Relaxed surfaces of Pd5InP (P4/mmm)

Miller indices refer to the conventional cell with roughly a = 3.9 Å, c = 7.0 Å. A slab's termination, or an adsorbate's site, needn't be the most stable one. Unless it was free, the lattice is the bulk crystal's, which may come from another functional.

A (001) slab (4 In, 4 P and 20 Pd atoms), relaxed in r2SCAN with the first 10 atoms held:
28
Lattice="5.5837 0 0 0 5.5837 0 0 0 26.1831" pbc="T T F"
P 0 0 10.651
P 2.792 2.792 10.651
Pd 1.396 1.396 12.051
Pd 4.188 1.396 12.051
Pd 1.396 4.188 12.051
Pd 4.188 4.188 12.051
Pd 0 0 14.132
In 2.792 0 14.132
In 0 2.792 14.132
Pd 2.792 2.792 14.132
Pd 0 0 7.196
In 2.792 0 7.153
In 0 2.792 7.153
Pd 2.792 2.792 7.196
Pd 1.397 1.395 9.24
Pd 4.189 1.397 9.24
Pd 1.395 4.187 9.24
Pd 4.187 4.189 9.24
Pd 1.465 1.327 16.193
Pd 4.257 1.465 16.193
Pd 1.327 4.119 16.193
Pd 4.119 4.257 16.193
P 0 0 17.728
P 2.792 2.792 17.728
Pd 3.773 0.982 18.853
Pd 0.982 1.81 18.853
Pd 4.602 3.773 18.853
Pd 1.81 4.602 18.853

A (112) slab (5 In, 5 P and 25 Pd atoms), relaxed in r2SCAN:
35
Lattice="5.5837 0 0 0 8.9243 0 0 0 23.477" pbc="T T F"
Pd 1.402 2.94 7.254
Pd 4.182 2.94 7.254
In 2.792 5.438 7.323
P 2.792 0.975 7.444
Pd 0 5.414 7.451
Pd 1.415 7.935 7.618
Pd 4.169 7.935 7.618
Pd 1.39 1.172 9.361
Pd 4.194 1.172 9.361
P 0 8.152 9.519
In 0 3.674 9.567
Pd 2.792 3.685 9.591
Pd 1.401 6.177 9.775
Pd 4.183 6.177 9.775
Pd 1.39 8.359 11.525
Pd 4.194 8.359 11.525
Pd 0 1.937 11.738
In 2.792 1.937 11.738
P 2.792 6.399 11.738
Pd 1.39 4.439 11.952
Pd 4.194 4.439 11.952
Pd 1.401 6.622 13.702
Pd 4.183 6.622 13.702
In 0 0.2 13.91
Pd 2.792 0.189 13.886
P 0 4.647 13.958
Pd 1.39 2.702 14.116
Pd 4.194 2.702 14.116
Pd 1.415 4.863 15.859
Pd 4.169 4.863 15.859
P 2.792 2.899 16.033
Pd 0 7.385 16.026
Pd 1.402 0.934 16.223
Pd 4.182 0.934 16.223
In 2.792 7.361 16.154

A (100) slab (4 In, 4 P and 20 Pd atoms), relaxed in r2SCAN with the first 14 atoms held:
28
Lattice="3.9483 0 0 0 6.9618 0 0 0 28.159" pbc="T T F"
Pd 0 0 11.118
Pd 1.974 2.08 11.118
P 0 3.481 11.118
Pd 1.974 4.881 11.118
In 1.974 0 13.092
Pd 0 2.08 13.092
Pd 0 4.881 13.092
Pd 0 0 15.067
Pd 1.974 2.08 15.067
P 0 3.481 15.067
Pd 1.974 4.881 15.067
In 1.974 0 17.041
Pd 0 2.08 17.041
Pd 0 4.881 17.041
Pd 1.974 2.116 7.191
P 0 3.481 7.215
Pd 1.974 4.846 7.191
Pd 0 0 7.253
In 1.974 0 9.098
Pd 0 2.076 9.163
Pd 0 4.886 9.163
Pd 0 0 18.961
Pd 1.974 2.092 19.003
Pd 1.974 4.869 19.003
P 0 3.481 19.081
Pd 0 1.97 20.916
Pd 0 4.991 20.916
In 1.974 0 20.989

A (101) slab (4 In, 4 P and 20 Pd atoms), relaxed in r2SCAN with the first 11 atoms held:
28
Lattice="3.9483 0 0 0 8.0034 0 0 0 27.3867" pbc="T T F"
Pd 0 3.272 11.295
Pd 1.974 7.865 11.631
P 0 1.08 12.322
In 1.974 5.082 12.322
Pd 1.974 2.298 13.012
Pd 0 6.891 13.348
Pd 0 4.108 14.039
Pd 0 1.324 14.73
Pd 1.974 5.918 15.065
In 1.974 3.134 15.756
P 0 7.136 15.756
Pd 0 0.043 7.341
Pd 0 5.259 7.971
Pd 1.974 1.841 8.247
P 0 3.055 8.839
In 1.974 7.008 8.86
Pd 1.974 4.243 9.581
Pd 0 0.833 9.943
Pd 0 6.065 10.65
Pd 1.974 0.34 16.433
Pd 0 4.96 16.808
Pd 0 2.141 17.415
Pd 0 7.435 18.185
Pd 1.974 3.926 18.491
In 1.974 1.129 19.238
P 0 5.154 19.219
Pd 1.974 6.344 19.749
Pd 0 2.919 20.056

A (111) slab (8 In, 8 P and 40 Pd atoms), relaxed in r2SCAN:
56
Lattice="8.0034 0 0 -3.8955 10.4659 0 0 0 24.705" pbc="T T F"
P 2.888 1.075 7.41
Pd 0.805 1.807 8.008
Pd -2.085 9.615 8.008
Pd -0.199 4.412 8.097
Pd -1.13 6.966 8.102
In 5.067 4.87 8.445
In 3.179 10.1 8.416
Pd 6.049 2.258 8.505
Pd 4.141 7.476 8.546
Pd 4.321 0.086 8.887
Pd 3.296 2.746 8.918
Pd 2.345 5.37 9.04
Pd 1.428 7.952 9.014
P 1.112 3.458 9.731
P -0.751 8.577 9.696
Pd -0.125 1.455 10.544
Pd -1.122 4.06 10.617
Pd -2.09 6.665 10.626
Pd -3.036 9.281 10.551
In 5.087 1.895 11.019
Pd 2.185 9.754 11.049
Pd 4.11 4.509 11.097
In 3.149 7.131 11.088
Pd 2.324 2.362 11.532
Pd -0.585 10.194 11.503
Pd 1.32 4.964 11.603
Pd 0.36 7.561 11.575
P 1.1 0.401 12.306
P -0.888 5.636 12.399
Pd 6.896 1.073 13.102
Pd 3.961 8.942 13.13
Pd 5.892 3.675 13.173
Pd 4.905 6.309 13.202
Pd 4.105 1.528 13.608
In 1.171 9.372 13.617
In 3.129 4.142 13.686
Pd 2.136 6.749 13.656
Pd 1.334 1.977 14.088
Pd -1.593 9.837 14.079
Pd 0.337 4.582 14.161
Pd -0.647 7.222 14.154
P -0.9 2.579 14.974
P -2.932 7.926 15.009
Pd 5.87 0.667 15.665
Pd 2.892 8.551 15.691
Pd 4.92 3.291 15.787
Pd 3.894 5.951 15.818
Pd 2.167 3.779 16.2
Pd 0.179 9.027 16.159
In 3.148 1.167 16.26
In 1.142 6.403 16.289
Pd 0.412 1.625 16.608
Pd -2.553 9.537 16.603
Pd -0.593 4.23 16.697
Pd -1.598 6.888 16.697
P 5.328 4.962 17.295

A (113) slab (12 In, 12 P and 60 Pd atoms), relaxed in r2SCAN:
84
Lattice="5.5837 0 0 0 21.7822 0 0 0 25.0476" pbc="T T F"
Pd 2.792 19.673 7.337
In 0 19.802 7.304
Pd 1.392 0.324 7.947
Pd 4.192 0.324 7.947
Pd 1.407 11.244 7.958
Pd 4.177 11.244 7.958
P 0 2.249 8.161
P 2.792 13.131 8.15
Pd 1.394 4.179 8.349
Pd 4.19 4.179 8.349
Pd 1.377 15.04 8.288
Pd 4.207 15.04 8.288
In 2.792 17.393 8.801
In 0 6.592 8.887
Pd 0 17.52 8.875
Pd 2.792 6.539 9.013
Pd 1.395 8.95 9.605
Pd 4.189 8.95 9.605
Pd 1.411 19.899 9.713
Pd 4.173 19.899 9.713
P 0 10.916 9.783
P 2.792 0.128 9.873
Pd 1.399 2.051 10.089
Pd 4.184 2.051 10.089
Pd 1.384 12.944 10.079
Pd 4.199 12.944 10.079
In 0 15.355 10.695
Pd 2.792 15.36 10.739
Pd 0 4.457 10.796
In 2.792 4.461 10.786
Pd 1.401 17.748 11.418
Pd 4.183 17.748 11.418
Pd 1.383 6.857 11.456
Pd 4.2 6.857 11.456
P 2.792 8.805 11.593
P 0 19.723 11.665
Pd 1.394 10.756 11.775
Pd 4.19 10.756 11.775
Pd 1.401 21.68 11.856
Pd 4.183 21.68 11.856
Pd 2.792 2.313 12.535
Pd 0 13.184 12.512
In 2.792 13.178 12.496
In 0 2.319 12.551
Pd 1.391 15.599 13.191
Pd 4.193 15.599 13.191
Pd 1.398 4.741 13.273
Pd 4.186 4.741 13.273
P 2.792 17.557 13.383
P 0 6.693 13.454
Pd 1.409 8.64 13.591
Pd 4.175 8.64 13.591
Pd 1.391 19.532 13.629
Pd 4.193 19.532 13.629
Pd 0 0.137 14.309
In 0 11.036 14.262
Pd 2.792 11.04 14.252
In 2.792 0.142 14.353
Pd 1.407 2.553 14.969
Pd 4.176 2.553 14.969
Pd 1.392 13.446 14.959
Pd 4.191 13.446 14.959
P 0 15.369 15.174
P 2.792 4.581 15.265
Pd 1.381 17.381 15.335
Pd 4.203 17.381 15.335
Pd 1.397 6.548 15.442
Pd 4.187 6.548 15.442
Pd 0 8.958 16.034
In 2.792 8.905 16.161
Pd 2.792 19.76 16.173
In 0 19.887 16.247
Pd 1.398 11.318 16.698
Pd 4.186 11.318 16.698
Pd 1.415 0.457 16.76
Pd 4.169 0.457 16.76
P 0 2.366 16.898
P 2.792 13.248 16.887
Pd 1.385 4.253 17.09
Pd 4.199 4.253 17.09
Pd 1.4 15.173 17.101
Pd 4.184 15.173 17.101
In 2.792 17.478 17.744
Pd 0 17.606 17.71

A (102) slab (8 In, 8 P and 40 Pd atoms), relaxed in r2SCAN:
56
Lattice="7.8965 0 0 0 10.5272 0 0 0 24.7842" pbc="T T F"
In 1.974 9.194 7.371
Pd 1.974 1.376 7.574
Pd 5.922 1.47 7.573
Pd 3.956 4.676 8.302
Pd 7.889 4.676 8.302
P 3.955 2.3 8.492
P 7.89 2.3 8.492
Pd 0.073 7.57 8.533
Pd 3.875 7.57 8.533
Pd 3.994 10.404 8.777
Pd 7.851 10.404 8.777
Pd 1.974 3.223 9.555
Pd 5.922 3.26 9.596
In 1.974 6.046 9.705
In 5.922 6.091 9.659
Pd 5.922 8.912 10.025
Pd 1.974 8.937 10.111
Pd 3.953 1.759 10.857
Pd 7.892 1.759 10.857
Pd 0.002 4.627 11.1
Pd 3.946 4.627 11.1
P 3.962 9.873 11.106
P 7.883 9.873 11.106
Pd 3.962 7.456 11.336
Pd 7.883 7.456 11.336
Pd 1.974 0.274 12.159
Pd 5.922 0.251 12.151
In 1.974 3.125 12.383
In 5.922 3.121 12.401
Pd 1.974 5.995 12.633
Pd 5.922 5.973 12.625
Pd 0.014 9.318 13.448
Pd 3.935 9.318 13.448
Pd 3.951 1.62 13.685
Pd 7.894 1.62 13.685
P 0.013 6.9 13.678
P 3.935 6.9 13.678
Pd 0.005 4.488 13.927
Pd 3.943 4.488 13.927
Pd 5.922 7.837 14.673
Pd 1.974 7.861 14.759
In 1.974 0.156 15.125
In 5.922 0.201 15.079
Pd 1.974 2.986 15.188
Pd 5.922 3.023 15.229
Pd 0.046 6.37 16.008
Pd 3.902 6.37 16.008
P 0.007 3.946 16.293
P 3.941 3.946 16.293
Pd 4.021 9.203 16.251
Pd 7.824 9.203 16.251
Pd 0.007 1.571 16.482
Pd 3.941 1.571 16.482
Pd 1.974 4.776 17.211
Pd 5.922 4.87 17.21
In 5.922 7.579 17.413

A (201) slab (6 In, 6 P and 30 Pd atoms), relaxed in r2SCAN with the first 16 atoms held:
42
Lattice="3.9483 0 0 0 14.4725 0 0 0 25.7355" pbc="T T F"
Pd 1.974 0.924 10.969
Pd 0 8.161 10.969
P 0 2.272 11.351
Pd 1.974 3.619 11.733
Pd 0 10.855 11.733
Pd 0 5.621 12.3
In 1.974 12.857 12.3
Pd 0 0.386 12.868
Pd 1.974 7.622 12.868
P 0 8.969 13.25
Pd 0 3.08 13.632
Pd 1.974 10.317 13.632
In 1.974 5.082 14.199
Pd 0 12.318 14.199
Pd 0 7.083 14.767
Pd 1.974 14.32 14.767
Pd 1.974 2.051 7.305
P 0 3.339 7.61
Pd 1.974 4.68 7.932
Pd 0 12.024 8.075
In 1.974 13.96 8.441
Pd 0 6.686 8.581
Pd 0 1.385 9.075
Pd 1.974 8.751 9.072
P 0 10.047 9.424
Pd 0 4.139 9.842
Pd 1.974 11.402 9.842
In 1.974 6.169 10.355
Pd 0 13.405 10.451
P 0 1.168 15.222
Pd 1.974 2.519 15.514
Pd 0 9.774 15.507
Pd 0 4.545 16.018
In 1.974 11.806 16.134
Pd 1.974 6.566 16.642
Pd 0 13.747 16.641
P 0 7.894 17.092
Pd 0 2.148 17.407
Pd 1.974 9.2 17.408
Pd 0 11.159 17.849
In 1.974 4.015 17.986
Pd 0 5.9 18.398

A (112) slab (4 In, 4 P and 20 Pd atoms), relaxed in RPBE:
28
Lattice="5.6724 0 0 0 9.086 0 0 0 21.4348" pbc="T T F"
Pd 1.426 2.996 7.244
Pd 4.246 2.996 7.244
In 2.836 5.573 7.318
Pd 0 5.555 7.447
P 2.836 1.036 7.499
Pd 1.435 8.137 7.654
Pd 4.238 8.137 7.654
Pd 1.409 1.228 9.432
Pd 4.263 1.228 9.432
In 0 3.779 9.599
Pd 2.836 3.78 9.601
P 0 8.332 9.598
Pd 1.424 6.331 9.827
Pd 4.248 6.331 9.827
Pd 1.412 8.533 11.607
Pd 4.261 8.533 11.607
Pd 0 1.998 11.834
In 2.836 1.998 11.836
P 2.836 6.531 11.837
Pd 1.427 4.55 12.003
Pd 4.245 4.55 12.003
Pd 1.401 6.727 13.78
Pd 4.271 6.727 13.78
P 0 4.742 13.935
Pd 2.836 0.223 13.988
In 0 0.205 14.117
Pd 1.41 2.782 14.191
Pd 4.262 2.782 14.191

A (112) slab with OH added as an adsorbate (1 H, 4 In, 1 O, 4 P and 20 Pd atoms), relaxed in RPBE with the first 14 atoms held:
30
Lattice="5.6724 0 0 0 9.086 0 0 0 21.4348" pbc="T T F"
Pd 1.426 2.996 5.994
Pd 4.246 2.996 5.994
In 2.836 5.573 6.068
P 2.836 1.036 6.249
Pd 0 5.555 6.197
Pd 1.435 8.137 6.404
Pd 4.238 8.137 6.404
Pd 1.409 1.228 8.182
Pd 4.263 1.228 8.182
In 0 3.779 8.349
P 0 8.332 8.348
Pd 2.836 3.78 8.351
Pd 1.424 6.331 8.577
Pd 4.248 6.331 8.577
Pd 1.427 8.537 10.368
Pd 4.266 8.537 10.363
In 2.833 2.009 10.601
Pd 5.657 1.965 10.632
P 2.837 6.545 10.565
Pd 1.425 4.549 10.738
Pd 4.237 4.536 10.748
Pd 1.401 6.703 12.53
Pd 4.255 6.721 12.524
Pd 2.749 0.24 12.738
P 5.655 4.766 12.659
In 0.019 0.099 12.893
Pd 1.361 2.838 12.95
Pd 4.216 2.954 13.028
O 4.217 1.094 14.349
H 3.967 1.025 15.286

A (112) slab with OH added as an adsorbate (1 H, 4 In, 1 O, 4 P and 20 Pd atoms), relaxed in RPBE with the first 14 atoms held:
30
Lattice="5.6724 0 0 0 9.086 0 0 0 21.4348" pbc="T T F"
Pd 1.426 2.996 5.994
Pd 4.246 2.996 5.994
In 2.836 5.573 6.068
P 2.836 1.036 6.249
Pd 0 5.555 6.197
Pd 1.435 8.137 6.404
Pd 4.238 8.137 6.404
Pd 1.409 1.228 8.182
Pd 4.263 1.228 8.182
In 0 3.779 8.349
P 0 8.332 8.348
Pd 2.836 3.78 8.351
Pd 1.424 6.331 8.577
Pd 4.248 6.331 8.577
Pd 1.415 8.527 10.35
Pd 4.257 8.527 10.35
Pd 0 2 10.648
In 2.836 1.989 10.607
P 2.836 6.508 10.577
Pd 1.423 4.521 10.752
Pd 4.249 4.521 10.752
Pd 1.396 6.701 12.516
Pd 4.276 6.701 12.516
Pd 2.836 0.163 12.716
P 0 4.695 12.668
In 0 0.176 12.851
Pd 1.41 2.754 13.026
Pd 4.262 2.754 13.026
O 2.836 2.868 14.677
H 2.836 3.799 14.956

A (112) slab with OH added as an adsorbate (1 H, 4 In, 1 O, 4 P and 20 Pd atoms), relaxed in RPBE with the first 14 atoms held:
30
Lattice="5.6724 0 0 0 9.086 0 0 0 21.4348" pbc="T T F"
Pd 1.426 2.996 5.994
Pd 4.246 2.996 5.994
In 2.836 5.573 6.068
P 2.836 1.036 6.249
Pd 0 5.555 6.197
Pd 1.435 8.137 6.404
Pd 4.238 8.137 6.404
Pd 1.409 1.228 8.182
Pd 4.263 1.228 8.182
In 0 3.779 8.349
P 0 8.332 8.348
Pd 2.836 3.78 8.351
Pd 1.424 6.331 8.577
Pd 4.248 6.331 8.577
Pd 1.428 8.536 10.355
Pd 4.244 8.536 10.355
Pd 0 2 10.639
In 2.836 2.003 10.618
P 2.836 6.518 10.568
Pd 1.429 4.525 10.739
Pd 4.243 4.525 10.739
Pd 1.406 6.694 12.514
Pd 4.266 6.694 12.514
P 0 4.716 12.655
In 0 0.144 12.783
Pd 2.836 0.198 12.762
Pd 1.413 2.925 13.085
Pd 4.259 2.925 13.085
O 2.836 1.787 14.43
H 2.836 1.729 15.396

A (112) slab with OH added as an adsorbate (1 H, 4 In, 1 O, 4 P and 20 Pd atoms), relaxed in RPBE with the first 14 atoms held:
30
Lattice="5.6724 0 0 0 9.086 0 0 0 21.4348" pbc="T T F"
Pd 1.426 2.996 5.994
Pd 4.246 2.996 5.994
In 2.836 5.573 6.068
P 2.836 1.036 6.249
Pd 0 5.555 6.197
Pd 1.435 8.137 6.404
Pd 4.238 8.137 6.404
Pd 1.409 1.228 8.182
Pd 4.263 1.228 8.182
In 0 3.779 8.349
P 0 8.332 8.348
Pd 2.836 3.78 8.351
Pd 1.424 6.331 8.577
Pd 4.248 6.331 8.577
Pd 1.416 8.528 10.345
Pd 4.25 8.527 10.345
In 2.834 2.005 10.556
Pd 5.67 1.995 10.572
P 2.834 6.488 10.559
Pd 1.416 4.552 10.784
Pd 4.253 4.553 10.783
Pd 1.402 6.731 12.52
Pd 4.261 6.73 12.522
Pd 2.832 0.234 12.726
In 5.668 0.191 12.841
Pd 1.399 2.766 12.904
Pd 4.264 2.769 12.904
P 5.669 4.77 13.015
O 5.671 4.955 14.72
H 0.007 4.084 15.161
